Relaxed structures from a DFT study of Hf on Ru's site at the basal ⟨a⟩ edge dislocation in Ru (P63/mmc)

They can include metastable forms and reference structures, such as a clean host or a free molecule. Learned potentials proposed many of the starting structures, and made any amorphous part.

The defect in the dipole's cell (HfRu743), relaxed in PBEsol with the first 501 atoms held:
744
Lattice="41.8698 0 0 0.0729 25.5336 2.3305 0 0 9.3219" pbc="T T T"
Ru 9.901 5.577 0.554
Ru 4.471 1.298 0.74
Ru 15.733 1.311 0.733
Ru 7.262 1.406 0.698
Ru 10.095 1.443 0.69
Ru 12.938 1.419 0.696
Ru 4.173 5.471 0.749
Ru 16.022 5.474 0.738
Ru 7.103 5.578 0.681
Ru 13.245 5.621 0.669
Ru 21.319 1.009 0.784
Ru 40.768 1.008 0.784
Ru 1.676 1.15 0.764
Ru 18.534 1.159 0.763
Ru 32.416 4.92 0.789
Ru 26.981 4.971 0.786
Ru 35.134 4.976 0.785
Ru 24.264 5.072 0.781
Ru 37.849 5.077 0.781
Ru 21.541 5.201 0.775
Ru 40.57 5.202 0.775
Ru 1.43 5.335 0.768
Ru 18.815 5.339 0.767
Ru 8.628 3.496 1.405
Ru 11.547 3.532 1.365
Ru 0.19 3.17 1.537
Ru 20.036 3.173 1.536
Ru 2.963 3.311 1.514
Ru 17.249 3.324 1.504
Ru 5.788 3.47 1.456
Ru 14.428 3.473 1.461
Ru 31.063 7.032 1.546
Ru 25.691 7.139 1.548
Ru 28.376 7.061 1.546
Ru 33.751 7.065 1.547
Ru 36.436 7.144 1.549
Ru 23.187 11.537 1.545
Ru 38.963 11.541 1.546
Ru 22.799 3.031 1.552
Ru 39.3 3.033 1.553
Ru 23.013 7.254 1.551
Ru 39.115 7.257 1.551
Ru 20.35 7.39 1.56
Ru 41.782 7.389 1.557
Ru 2.553 7.53 1.575
Ru 17.712 7.539 1.58
Ru 5.15 7.698 1.622
Ru 15.136 7.723 1.636
Ru 20.576 11.691 1.563
Ru 41.578 11.687 1.561
Ru 2.316 11.837 1.58
Ru 17.971 11.848 1.583
Ru 4.92 11.984 1.602
Ru 15.368 11.998 1.605
Ru 7.533 12.089 1.621
Ru 10.146 12.115 1.636
Ru 12.755 12.094 1.623
Ru 20.738 16.004 1.55
Ru 41.43 16 1.55
Ru 2.19 16.139 1.56
Ru 18.112 16.15 1.561
Ru 4.835 16.262 1.568
Ru 7.493 16.35 1.574
Ru 15.468 16.273 1.569
Ru 10.153 16.38 1.577
Ru 12.812 16.356 1.575
Ru 7.663 7.888 1.708
Ru 12.62 7.874 1.74
Ru 10.159 7.818 1.769
Ru 11.422 5.6 2.842
Ru 8.68 5.588 2.918
Ru 8.665 1.425 3.028
Ru 11.523 1.447 3.008
Ru 14.332 1.374 3.049
Ru 5.598 5.536 3.048
Ru 0.287 1.079 3.105
Ru 19.927 1.083 3.104
Ru 3.072 1.224 3.084
Ru 17.135 1.235 3.081
Ru 5.876 1.366 3.051
Ru 28.34 4.937 3.118
Ru 33.775 4.941 3.117
Ru 25.622 5.018 3.114
Ru 36.492 5.023 3.114
Ru 22.904 5.135 3.109
Ru 39.209 5.138 3.109
Ru 0.062 5.268 3.103
Ru 20.179 5.269 3.102
Ru 2.804 5.402 3.094
Ru 17.424 5.408 3.087
Ru 14.637 5.551 3.055
Ru 28.409 9.181 3.082
Ru 31.069 9.156 3.08
Ru 33.728 9.185 3.083
Ru 25.753 9.265 3.088
Ru 36.386 9.271 3.089
Ru 23.11 9.389 3.096
Ru 39.031 9.393 3.096
Ru 20.483 9.535 3.108
Ru 41.662 9.532 3.106
Ru 2.405 9.682 3.123
Ru 17.877 9.694 3.126
Ru 20.646 13.848 3.094
Ru 41.514 13.845 3.095
Ru 2.259 13.991 3.11
Ru 18.035 14.002 3.112
Ru 4.883 14.128 3.126
Ru 15.413 14.139 3.127
Ru 7.516 14.218 3.138
Ru 12.781 14.225 3.141
Ru 10.149 14.255 3.145
Ru 2.106 18.274 3.105
Ru 18.208 18.285 3.106
Ru 4.784 18.389 3.108
Ru 15.529 18.399 3.109
Ru 7.47 18.469 3.11
Ru 10.157 18.503 3.111
Ru 12.845 18.476 3.11
Ru 1.918 22.499 3.104
Ru 18.419 22.509 3.104
Ru 4.67 22.621 3.091
Ru 15.664 22.633 3.09
Ru 7.418 22.709 3.08
Ru 10.166 22.745 3.076
Ru 12.916 22.717 3.08
Ru 4.992 9.849 3.151
Ru 15.295 9.866 3.158
Ru 7.577 9.971 3.202
Ru 10.145 9.992 3.228
Ru 12.716 9.982 3.209
Ru 10.095 3.496 3.707
Ru 12.965 3.523 3.729
Ru 4.374 3.387 3.818
Ru 15.847 3.402 3.819
Ru 7.219 3.535 3.766
Ru 6.004 24.78 3.836
Ru 14.339 24.794 3.835
Ru 8.776 24.852 3.818
Ru 11.563 24.857 3.816
Ru 24.178 2.965 3.89
Ru 37.924 2.969 3.89
Ru 21.42 3.101 3.875
Ru 40.679 3.101 3.876
Ru 1.574 3.241 3.858
Ru 18.645 3.248 3.851
Ru 29.719 7.038 3.877
Ru 32.407 7.041 3.877
Ru 27.032 7.095 3.877
Ru 35.094 7.098 3.878
Ru 24.351 7.192 3.88
Ru 37.776 7.198 3.88
Ru 21.679 7.32 3.885
Ru 40.451 7.322 3.884
Ru 1.236 7.458 3.894
Ru 19.028 7.463 3.896
Ru 3.858 7.61 3.922
Ru 16.419 7.627 3.931
Ru 24.496 11.463 3.868
Ru 37.652 11.47 3.869
Ru 21.881 11.614 3.884
Ru 40.271 11.614 3.884
Ru 1.012 11.762 3.901
Ru 19.273 11.769 3.903
Ru 3.618 11.914 3.922
Ru 16.671 11.926 3.925
Ru 6.225 12.043 3.942
Ru 14.065 12.057 3.946
Ru 0.873 16.07 3.886
Ru 19.427 16.079 3.886
Ru 3.511 16.205 3.895
Ru 16.792 16.215 3.895
Ru 6.163 16.311 3.901
Ru 14.141 16.321 3.902
Ru 8.823 16.374 3.906
Ru 11.482 16.376 3.906
Ru 0.649 20.329 3.881
Ru 19.677 20.339 3.882
Ru 3.369 20.455 3.876
Ru 16.955 20.466 3.876
Ru 6.086 20.557 3.871
Ru 8.803 20.618 3.868
Ru 11.521 20.618 3.868
Ru 14.239 20.567 3.871
Ru 0.451 24.524 3.873
Ru 19.899 24.53 3.872
Ru 3.228 24.663 3.855
Ru 17.116 24.674 3.852
Ru 6.408 7.809 3.983
Ru 13.884 7.835 4.021
Ru 8.841 12.116 3.961
Ru 11.449 12.112 3.962
Ru 8.9 7.882 4.086
Ru 11.399 7.853 4.086
Ru 10.269 5.571 5.209
Ru 13.051 5.58 5.301
Ru 21.319 1.009 5.445
Ru 40.768 1.008 5.445
Ru 1.677 1.151 5.426
Ru 18.533 1.158 5.423
Ru 4.471 1.296 5.399
Ru 15.732 1.314 5.398
Ru 7.263 1.408 5.362
Ru 10.099 1.441 5.35
Ru 12.938 1.415 5.354
Ru 26.981 4.971 5.446
Ru 35.133 4.976 5.447
Ru 24.264 5.072 5.442
Ru 37.85 5.078 5.442
Ru 21.542 5.2 5.436
Ru 40.57 5.203 5.437
Ru 1.424 5.335 5.429
Ru 18.805 5.34 5.428
Ru 4.2 5.466 5.408
Ru 16.055 5.485 5.403
Ru 6.974 5.611 5.356
Ru 27.08 9.217 5.416
Ru 29.738 9.161 5.411
Ru 32.398 9.161 5.412
Ru 35.058 9.222 5.416
Ru 24.429 9.324 5.422
Ru 37.711 9.328 5.423
Ru 21.794 9.461 5.431
Ru 40.349 9.462 5.431
Ru 1.101 9.605 5.444
Ru 19.177 9.613 5.447
Ru 21.949 13.77 5.415
Ru 40.21 13.77 5.416
Ru 0.951 13.918 5.433
Ru 19.341 13.926 5.434
Ru 3.57 14.062 5.449
Ru 0.77 18.21 5.434
Ru 19.542 18.219 5.433
Ru 3.444 18.335 5.437
Ru 16.87 18.346 5.438
Ru 6.126 18.435 5.439
Ru 14.188 18.442 5.44
Ru 8.813 18.493 5.441
Ru 11.502 18.498 5.441
Ru 0.54 22.431 5.442
Ru 19.799 22.439 5.442
Ru 3.295 22.563 5.428
Ru 17.041 22.574 5.428
Ru 6.044 22.671 5.416
Ru 8.793 22.734 5.408
Ru 11.54 22.739 5.406
Ru 14.29 22.681 5.415
Ru 3.703 9.761 5.466
Ru 16.585 9.782 5.469
Ru 6.28 9.925 5.505
Ru 14.003 9.938 5.516
Ru 16.725 14.076 5.45
Ru 6.198 14.183 5.463
Ru 8.833 14.246 5.474
Ru 14.098 14.19 5.466
Ru 11.465 14.251 5.474
Ru 8.864 9.995 5.552
Ru 11.425 9.997 5.553
Ru 8.654 3.524 6.037
Ru 5.778 3.46 6.131
Ru 11.563 3.492 6.06
Ru 14.411 3.491 6.104
Ru 10.173 24.868 6.145
Ru 22.8 3.03 6.213
Ru 39.301 3.033 6.214
Ru 0.189 3.17 6.199
Ru 20.034 3.174 6.195
Ru 2.968 3.313 6.171
Ru 17.253 3.323 6.17
Ru 31.063 7.032 6.207
Ru 25.691 7.139 6.209
Ru 28.375 7.061 6.207
Ru 33.75 7.065 6.208
Ru 36.436 7.144 6.209
Ru 23.013 7.254 6.212
Ru 39.115 7.258 6.212
Ru 20.35 7.39 6.219
Ru 41.782 7.389 6.219
Ru 2.556 7.528 6.234
Ru 17.717 7.541 6.242
Ru 23.187 11.538 6.206
Ru 38.963 11.541 6.207
Ru 20.576 11.691 6.224
Ru 41.578 11.687 6.222
Ru 2.316 11.837 6.241
Ru 17.971 11.849 6.244
Ru 20.739 16.005 6.21
Ru 41.43 15.999 6.211
Ru 2.19 16.139 6.221
Ru 18.112 16.15 6.222
Ru 4.835 16.262 6.229
Ru 7.493 16.349 6.235
Ru 15.468 16.273 6.23
Ru 10.152 16.38 6.238
Ru 12.812 16.356 6.235
Ru 2.01 20.394 6.209
Ru 18.316 20.404 6.209
Ru 4.727 20.509 6.204
Ru 15.597 20.52 6.204
Ru 7.445 20.594 6.2
Ru 10.162 20.626 6.198
Ru 12.879 20.6 6.2
Ru 21.291 24.456 6.213
Ru 40.931 24.453 6.213
Ru 1.84 24.595 6.194
Ru 18.507 24.604 6.193
Ru 4.617 24.726 6.174
Ru 15.727 24.736 6.174
Ru 7.388 24.823 6.159
Ru 12.949 24.831 6.153
Ru 5.148 7.696 6.282
Ru 15.139 7.734 6.302
Ru 4.92 11.984 6.263
Ru 15.369 11.998 6.266
Ru 7.533 12.088 6.28
Ru 10.145 12.115 6.297
Ru 12.755 12.094 6.286
Ru 10.139 7.82 6.431
Ru 7.669 7.877 6.381
Ru 12.633 7.89 6.387
Ru 8.727 5.606 7.514
Ru 11.46 5.591 7.553
Ru 3.073 1.223 7.745
Ru 17.135 1.237 7.741
Ru 5.872 1.363 7.715
Ru 8.673 1.441 7.674
Ru 11.529 1.432 7.689
Ru 14.325 1.382 7.705
Ru 5.578 5.539 7.727
Ru 14.614 5.551 7.693
Ru 28.409 9.181 7.743
Ru 31.068 9.156 7.74
Ru 33.728 9.184 7.744
Ru 25.753 9.266 7.749
Ru 7.418 22.709 7.742
Ru 10.167 22.744 7.737
Ru 12.915 22.716 7.74
Ru 0.286 1.079 7.766
Ru 19.926 1.083 7.765
Ru 28.34 4.937 7.779
Ru 33.775 4.941 7.779
Ru 25.622 5.018 7.775
Ru 36.492 5.023 7.775
Ru 22.904 5.135 7.77
Ru 39.209 5.138 7.77
Ru 0.06 5.268 7.764
Ru 20.178 5.269 7.763
Ru 2.807 5.401 7.752
Ru 17.427 5.41 7.752
Ru 36.386 9.271 7.75
Ru 23.109 9.389 7.757
Ru 39.031 9.393 7.757
Ru 20.483 9.535 7.768
Ru 41.662 9.532 7.768
Ru 2.405 9.682 7.783
Ru 17.878 9.694 7.788
Ru 4.992 9.846 7.812
Ru 15.296 9.871 7.82
Ru 20.646 13.849 7.755
Ru 41.515 13.844 7.756
Ru 2.259 13.991 7.771
Ru 18.035 14.002 7.772
Ru 4.883 14.127 7.786
Ru 15.413 14.14 7.789
Ru 7.516 14.219 7.8
Ru 12.781 14.225 7.801
Ru 10.149 14.255 7.806
Ru 2.105 18.275 7.767
Ru 18.207 18.285 7.767
Ru 4.785 18.389 7.769
Ru 15.53 18.399 7.77
Ru 7.469 18.47 7.771
Ru 10.158 18.503 7.772
Ru 12.845 18.476 7.771
Ru 1.919 22.499 7.765
Ru 18.419 22.508 7.765
Ru 4.671 22.622 7.751
Ru 15.664 22.633 7.752
Ru 7.572 9.978 7.861
Ru 10.147 9.992 7.889
Ru 12.711 9.979 7.872
Ru 7.233 3.523 8.403
Ru 10.09 3.501 8.373
Ru 12.978 3.547 8.415
Ru 21.419 3.101 8.536
Ru 40.678 3.101 8.538
Ru 1.576 3.241 8.517
Ru 18.647 3.249 8.515
Ru 4.365 3.387 8.488
Ru 15.836 3.402 8.469
Ru 29.719 7.039 8.538
Ru 32.407 7.04 8.538
Ru 27.032 7.094 8.539
Ru 35.094 7.1 8.539
Ru 24.351 7.193 8.541
Ru 37.776 7.197 8.541
Ru 21.679 7.32 8.545
Ru 40.451 7.322 8.545
Ru 24.496 11.464 8.529
Ru 37.652 11.469 8.53
Ru 21.881 11.613 8.545
Ru 40.271 11.614 8.545
Ru 0.873 16.071 8.547
Ru 19.428 16.078 8.547
Ru 0.649 20.33 8.542
Ru 19.678 20.338 8.543
Ru 3.37 20.455 8.537
Ru 16.956 20.466 8.537
Ru 6.086 20.557 8.532
Ru 8.803 20.615 8.529
Ru 11.521 20.622 8.529
Ru 14.238 20.566 8.532
Ru 0.45 24.524 8.534
Ru 19.899 24.531 8.533
Ru 3.229 24.663 8.515
Ru 17.116 24.675 8.513
Ru 6.003 24.781 8.498
Ru 8.778 24.85 8.479
Ru 14.338 24.793 8.495
Ru 11.565 24.858 8.479
Ru 24.178 2.964 8.551
Ru 37.923 2.969 8.551
Ru 1.237 7.458 8.554
Ru 19.03 7.463 8.559
Ru 3.858 7.607 8.583
Ru 16.42 7.631 8.595
Ru 1.012 11.762 8.562
Ru 19.273 11.769 8.564
Ru 3.618 11.912 8.583
Ru 16.671 11.928 8.587
Ru 6.224 12.047 8.604
Ru 8.841 12.112 8.62
Ru 11.449 12.118 8.625
Ru 14.064 12.053 8.607
Ru 3.511 16.204 8.556
Ru 16.792 16.216 8.557
Ru 6.163 16.312 8.562
Ru 14.141 16.32 8.564
Ru 8.823 16.373 8.567
Ru 11.483 16.377 8.567
Ru 6.411 7.811 8.66
Ru 13.888 7.837 8.66
Ru 8.905 7.877 8.739
Ru 11.405 7.865 8.753
Ru 27.08 9.218 10.076
Ru 29.738 9.159 10.072
Ru 32.398 9.162 10.073
Ru 35.058 9.221 10.077
Ru 24.429 9.323 10.083
Ru 37.71 9.328 10.084
Ru 21.794 9.461 10.093
Ru 40.349 9.461 10.092
Ru 1.102 9.605 10.105
Ru 19.177 9.613 10.107
Ru 3.701 9.763 10.126
Ru 16.581 9.779 10.133
Ru 21.949 13.771 10.076
Ru 40.21 13.77 10.077
Ru 0.951 13.918 10.094
Ru 19.341 13.926 10.095
Ru 3.57 14.063 10.11
Ru 16.725 14.075 10.112
Ru 6.198 14.181 10.124
Ru 8.833 14.248 10.134
Ru 11.465 14.249 10.136
Ru 14.098 14.192 10.126
Ru 0.77 18.21 10.094
Ru 19.542 18.219 10.095
Ru 3.444 18.335 10.098
Ru 16.87 18.346 10.099
Ru 6.126 18.434 10.101
Ru 14.188 18.444 10.101
Ru 8.813 18.495 10.102
Ru 11.502 18.497 10.102
Ru 0.54 22.431 10.102
Ru 19.8 22.439 10.104
Ru 3.295 22.563 10.089
Ru 17.041 22.575 10.089
Ru 6.044 22.671 10.077
Ru 8.793 22.735 10.068
Ru 11.541 22.739 10.069
Ru 14.289 22.68 10.076
Ru 6.283 9.923 10.167
Ru 14.004 9.938 10.177
Ru 8.863 10.001 10.21
Ru 11.424 9.991 10.218
Ru 4.617 24.724 10.837
Ru 15.725 24.739 10.833
Ru 7.392 24.823 10.816
Ru 12.953 24.833 10.817
Ru 10.167 24.869 10.807
Ru 2.01 20.394 10.87
Ru 18.316 20.404 10.87
Ru 4.728 20.509 10.865
Ru 15.597 20.52 10.865
Ru 7.445 20.593 10.861
Ru 10.162 20.626 10.859
Ru 12.88 20.6 10.861
Ru 21.292 24.456 10.874
Ru 40.932 24.453 10.874
Ru 1.84 24.595 10.855
Ru 18.506 24.604 10.854
Ru 29.663 0.644 0.81
Ru 26.877 0.747 0.805
Ru 32.431 0.651 0.81
Ru 35.221 0.758 0.804
Ru 24.096 0.874 0.796
Ru 37.997 0.879 0.795
Ru 29.701 4.909 0.785
Ru 28.436 11.302 1.526
Ru 31.072 11.27 1.521
Ru 33.71 11.306 1.528
Ru 25.805 11.401 1.535
Ru 36.341 11.409 1.537
Ru 31.075 15.486 1.468
Ru 33.654 15.548 1.503
Ru 28.505 15.55 1.494
Ru 25.932 15.689 1.526
Ru 36.225 15.704 1.529
Ru 23.345 15.851 1.541
Ru 38.817 15.854 1.543
Ru 28.309 2.81 1.567
Ru 31.052 2.762 1.57
Ru 33.794 2.817 1.566
Ru 25.556 2.907 1.56
Ru 36.547 2.914 1.561
Ru 31.066 17.573 2.907
Ru 31.078 13.387 3.05
Ru 28.616 17.654 3.022
Ru 33.532 17.679 3.013
Ru 31.042 0.632 3.143
Ru 28.276 0.683 3.142
Ru 33.826 0.698 3.138
Ru 25.487 0.806 3.132
Ru 36.608 0.814 3.131
Ru 22.705 0.942 3.12
Ru 39.385 0.944 3.119
Ru 31.057 4.904 3.114
Ru 28.459 13.429 3.055
Ru 33.695 13.436 3.058
Ru 25.852 13.544 3.066
Ru 36.301 13.554 3.068
Ru 23.252 13.694 3.079
Ru 38.904 13.698 3.082
Ru 26.092 17.84 3.052
Ru 36.069 17.86 3.061
Ru 23.502 18.004 3.088
Ru 38.671 18.007 3.092
Ru 20.869 18.147 3.101
Ru 41.311 18.14 3.101
Ru 23.931 22.229 3.131
Ru 38.285 22.232 3.13
Ru 21.172 22.369 3.117
Ru 41.04 22.365 3.115
Ru 29.565 21.975 3.176
Ru 32.682 21.984 3.186
Ru 26.744 22.095 3.162
Ru 35.491 22.105 3.153
Ru 29.788 15.496 3.814
Ru 32.368 15.506 3.816
Ru 27.216 15.605 3.839
Ru 34.94 15.62 3.846
Ru 29.68 2.78 3.899
Ru 32.422 2.784 3.897
Ru 26.934 2.852 3.894
Ru 35.17 2.861 3.893
Ru 27.119 11.343 3.861
Ru 29.753 11.278 3.853
Ru 32.392 11.281 3.854
Ru 35.027 11.349 3.863
Ru 24.641 15.771 3.865
Ru 37.517 15.781 3.867
Ru 22.045 15.928 3.877
Ru 40.12 15.927 3.878
Ru 27.902 19.94 3.947
Ru 34.35 19.938 3.942
Ru 25.122 20.071 3.899
Ru 37.081 20.076 3.896
Ru 22.388 20.202 3.889
Ru 39.813 20.198 3.888
Ru 31.118 24.004 3.936
Ru 28.276 24.12 3.924
Ru 33.97 24.136 3.919
Ru 25.461 24.247 3.899
Ru 36.771 24.257 3.898
Ru 22.674 24.389 3.887
Ru 39.552 24.389 3.886
Hf 31.11 19.898 4.041
Ru 29.861 17.578 5.322
Ru 32.297 17.589 5.32
Ru 27.36 17.746 5.348
Ru 29.7 4.91 5.446
Ru 32.414 4.91 5.445
Ru 29.767 13.396 5.383
Ru 32.386 13.399 5.383
Ru 27.152 13.477 5.389
Ru 35 13.49 5.392
Ru 24.552 13.619 5.403
Ru 37.602 13.625 5.405
Ru 34.797 17.774 5.377
Ru 24.809 17.929 5.409
Ru 37.361 17.936 5.414
Ru 22.192 18.076 5.425
Ru 39.987 18.074 5.427
Ru 29.667 0.647 5.475
Ru 26.882 0.74 5.468
Ru 32.433 0.654 5.474
Ru 35.219 0.755 5.465
Ru 24.097 0.873 5.457
Ru 37.997 0.879 5.456
Ru 28.171 22.009 5.51
Ru 34.069 22.027 5.493
Ru 25.327 22.159 5.473
Ru 36.894 22.166 5.471
Ru 22.553 22.299 5.453
Ru 39.663 22.298 5.45
Ru 31.121 21.936 5.605
Ru 31.08 15.479 6.145
Ru 28.309 2.807 6.227
Ru 31.052 2.772 6.231
Ru 33.795 2.816 6.228
Ru 25.558 2.906 6.221
Ru 36.548 2.915 6.221
Ru 28.435 11.3 6.187
Ru 31.073 11.269 6.185
Ru 33.711 11.306 6.188
Ru 25.805 11.4 6.196
Ru 36.342 11.408 6.198
Ru 28.499 15.528 6.151
Ru 33.654 15.545 6.161
Ru 25.93 15.688 6.187
Ru 36.227 15.702 6.19
Ru 23.346 15.85 6.201
Ru 38.816 15.854 6.203
Ru 26.51 20.007 6.247
Ru 35.698 20.017 6.244
Ru 23.747 20.135 6.225
Ru 38.456 20.135 6.223
Ru 21.029 20.269 6.216
Ru 41.169 20.263 6.216
Ru 32.552 24.081 6.246
Ru 26.872 24.168 6.237
Ru 35.366 24.183 6.235
Ru 24.066 24.318 6.224
Ru 38.164 24.322 6.223
Ru 29.245 19.834 6.349
Ru 32.978 19.861 6.323
Ru 29.686 24.047 6.269
Ru 28.596 17.631 7.648
Ru 31.036 17.651 7.611
Ru 28.458 13.43 7.717
Ru 31.076 13.389 7.714
Ru 33.694 13.435 7.719
Ru 25.851 13.544 7.726
Ru 36.301 13.555 7.729
Ru 23.252 13.695 7.741
Ru 38.904 13.698 7.743
Ru 33.544 17.652 7.665
Ru 26.087 17.841 7.72
Ru 36.064 17.86 7.727
Ru 23.502 18.005 7.749
Ru 31.047 0.637 7.803
Ru 28.272 0.684 7.796
Ru 33.822 0.7 7.802
Ru 25.488 0.807 7.791
Ru 36.609 0.818 7.789
Ru 22.705 0.942 7.781
Ru 39.385 0.944 7.781
Ru 31.057 4.902 7.776
Ru 38.671 18.006 7.751
Ru 20.868 18.146 7.761
Ru 41.312 18.14 7.762
Ru 32.657 21.971 7.839
Ru 26.734 22.09 7.818
Ru 35.492 22.1 7.818
Ru 23.938 22.228 7.793
Ru 38.283 22.232 7.789
Ru 21.17 22.37 7.777
Ru 41.04 22.365 7.776
Ru 29.659 21.882 7.886
Ru 27.119 11.345 8.522
Ru 29.754 11.278 8.516
Ru 32.392 11.28 8.516
Ru 35.027 11.353 8.524
Ru 29.79 15.507 8.467
Ru 32.36 15.513 8.471
Ru 27.211 15.599 8.508
Ru 34.938 15.62 8.51
Ru 24.641 15.771 8.524
Ru 37.518 15.78 8.527
Ru 22.044 15.928 8.538
Ru 40.12 15.927 8.539
Ru 22.383 20.202 8.55
Ru 39.81 20.199 8.548
Ru 22.675 24.388 8.547
Ru 39.551 24.389 8.548
Ru 29.681 2.78 8.559
Ru 32.422 2.786 8.561
Ru 26.935 2.853 8.554
Ru 35.17 2.862 8.554
Ru 27.866 19.925 8.608
Ru 34.266 19.968 8.603
Ru 25.13 20.073 8.562
Ru 37.094 20.073 8.559
Ru 31.124 24.014 8.6
Ru 28.296 24.089 8.573
Ru 33.962 24.123 8.574
Ru 25.463 24.246 8.561
Ru 36.77 24.256 8.559
Ru 31.488 19.864 8.708
Ru 29.865 17.624 9.929
Ru 29.765 13.401 10.041
Ru 32.386 13.408 10.043
Ru 32.288 17.611 9.966
Ru 27.354 17.746 10.032
Ru 34.798 17.766 10.032
Ru 27.155 13.482 10.054
Ru 34.999 13.489 10.053
Ru 24.552 13.618 10.064
Ru 37.602 13.626 10.066
Ru 24.81 17.928 10.066
Ru 37.361 17.938 10.073
Ru 22.19 18.076 10.086
Ru 39.987 18.073 10.089
Ru 25.331 22.161 10.137
Ru 36.892 22.165 10.13
Ru 22.551 22.299 10.113
Ru 39.663 22.298 10.112
Ru 28.155 22.014 10.164
Ru 34.078 22.05 10.168
Ru 31.118 21.871 10.253
Ru 29.247 19.832 10.944
Ru 32.964 19.863 10.933
Ru 26.512 20.01 10.915
Ru 35.695 20.017 10.897
Ru 23.745 20.135 10.884
Ru 38.456 20.136 10.884
Ru 21.03 20.269 10.877
Ru 41.169 20.262 10.876
Ru 29.707 24.059 10.902
Ru 32.523 24.056 10.906
Ru 26.866 24.177 10.898
Ru 35.374 24.195 10.898
Ru 24.067 24.318 10.885
Ru 38.161 24.323 10.883
